Relaxed structures: Pt(111) on HfO2(111) (baddeleyite structure)

The metal film is strained to fit the substrate, and the learned potential PET-MAD placed it. DFT then relaxed the substrate's upper half and the film's two nearest planes, with the rest of the film rigid.

The substrate's slab alone (24 Hf and 48 O atoms), relaxed in r2SCAN+rVV10:
72
Lattice="-3.1012 6.7019 0 -11.432 -6.7019 0 0 0 27.6021" pbc="T T F"
O -8.126 -3.162 5.5
O -3.96 3.54 5.5
O -12.493 -3.838 5.762
O -10.419 -1.296 5.832
O -3.152 -1.296 5.832
O -8.328 2.864 5.762
O -13.886 -0.48 6.024
O -6.62 -0.48 6.024
Hf -8.47 -1.462 6.432
Hf -4.305 5.239 6.432
Hf -12.171 -1.871 6.506
Hf -4.905 -1.871 6.506
Hf -10.209 2.302 6.684
Hf -2.942 2.302 6.684
Hf -11.066 -5.134 6.77
Hf -6.9 1.568 6.77
O -8.803 0.674 7.08
O -1.537 0.674 7.08
O -9.015 -5.136 7.152
O -4.849 1.566 7.152
O -6.821 -2.614 7.614
O -2.656 4.088 7.614
O -11.138 -3.276 7.744
O -6.973 3.426 7.744
O -11.925 -0.916 8.302
O -4.659 -0.916 8.302
O -8.993 -1.581 8.471
O -4.828 5.121 8.471
O -11.001 -5.796 8.705
O -6.836 0.906 8.705
O -10.193 1.838 8.887
O -2.926 1.839 8.887
Hf -8.703 0.379 9.336
Hf -1.436 0.379 9.336
Hf -12.096 0.87 9.251
Hf -4.829 0.87 9.251
Hf -10.852 -2.291 9.484
Hf -6.686 4.411 9.484
Hf -7.456 -2.79 9.625
Hf -3.291 3.911 9.625
O -9.312 -3.764 9.939
O -5.147 2.938 9.939
O -12.709 -2.826 10.133
O -5.442 -2.826 10.133
O -10.56 -0.334 10.354
O -3.294 -0.334 10.354
O -7.629 -0.993 10.532
O -3.463 5.709 10.532
O -8.413 1.36 11.09
O -1.146 1.36 11.09
O -12.732 0.697 11.213
O -5.466 0.697 11.213
O -7.424 -3.472 11.7
O -10.731 -2.597 11.739
O -3.259 3.23 11.7
O -6.566 4.105 11.739
Hf -9.333 -4.225 12.145
Hf -12.633 -3.486 12.067
Hf -5.168 2.476 12.145
Hf -8.467 3.216 12.067
Hf -7.376 -0.042 12.323
Hf -0.109 -0.043 12.323
Hf -11.071 -0.458 12.393
Hf -3.804 -0.458 12.393
O -12.915 -1.44 12.807
O -5.648 -1.44 12.807
O -9.125 -0.623 13.001
O -1.858 -0.623 13.001
O -11.212 -4.779 13.073
O -7.047 1.923 13.073
O -11.415 1.24 13.326
O -4.148 1.24 13.326

The strained film alone (60 Pt atoms), relaxed in r2SCAN+rVV10:
60
Lattice="-3.1012 6.7019 0 -11.432 -6.7019 0 0 0 27.6021" pbc="T T F"
Pt -10.569 -4.025 15.566
Pt -13.127 -2.685 15.566
Pt -8.282 -2.685 15.566
Pt -10.84 -1.344 15.566
Pt -5.996 -1.344 15.566
Pt -13.398 -0.004 15.566
Pt -8.554 -0.004 15.566
Pt -3.709 -0.004 15.566
Pt -11.112 1.336 15.566
Pt -6.267 1.336 15.566
Pt -1.423 1.336 15.566
Pt -8.825 2.677 15.566
Pt -3.981 2.677 15.566
Pt -6.539 4.017 15.566
Pt -4.253 5.358 15.566
Pt -9.585 -5.306 17.845
Pt -12.143 -3.966 17.845
Pt -7.299 -3.966 17.845
Pt -9.857 -2.626 17.845
Pt -5.012 -2.626 17.845
Pt -12.415 -1.285 17.845
Pt -7.57 -1.285 17.845
Pt -2.726 -1.285 17.845
Pt -10.128 0.055 17.845
Pt -5.284 0.055 17.845
Pt -0.44 0.055 17.845
Pt -7.842 1.396 17.845
Pt -2.998 1.396 17.845
Pt -5.556 2.736 17.845
Pt -3.269 4.076 17.845
Pt -11.164 -5.274 20.111
Pt -8.877 -3.933 20.111
Pt -11.435 -2.593 20.111
Pt -6.591 -2.593 20.111
Pt -9.149 -1.253 20.111
Pt -4.305 -1.253 20.111
Pt -11.707 0.088 20.111
Pt -6.863 0.088 20.111
Pt -2.018 0.088 20.111
Pt -9.421 1.428 20.111
Pt -4.576 1.428 20.111
Pt -7.134 2.769 20.111
Pt -2.29 2.769 20.111
Pt -4.848 4.109 20.111
Pt -2.561 5.449 20.111
Pt -10.492 -3.933 22.378
Pt -13.05 -2.593 22.378
Pt -8.206 -2.593 22.378
Pt -10.764 -1.253 22.378
Pt -5.919 -1.253 22.378
Pt -13.322 0.088 22.378
Pt -8.477 0.088 22.378
Pt -3.633 0.088 22.378
Pt -11.035 1.428 22.378
Pt -6.191 1.428 22.378
Pt -1.347 1.428 22.378
Pt -8.749 2.769 22.378
Pt -3.905 2.769 22.378
Pt -6.463 4.109 22.378
Pt -4.176 5.449 22.378
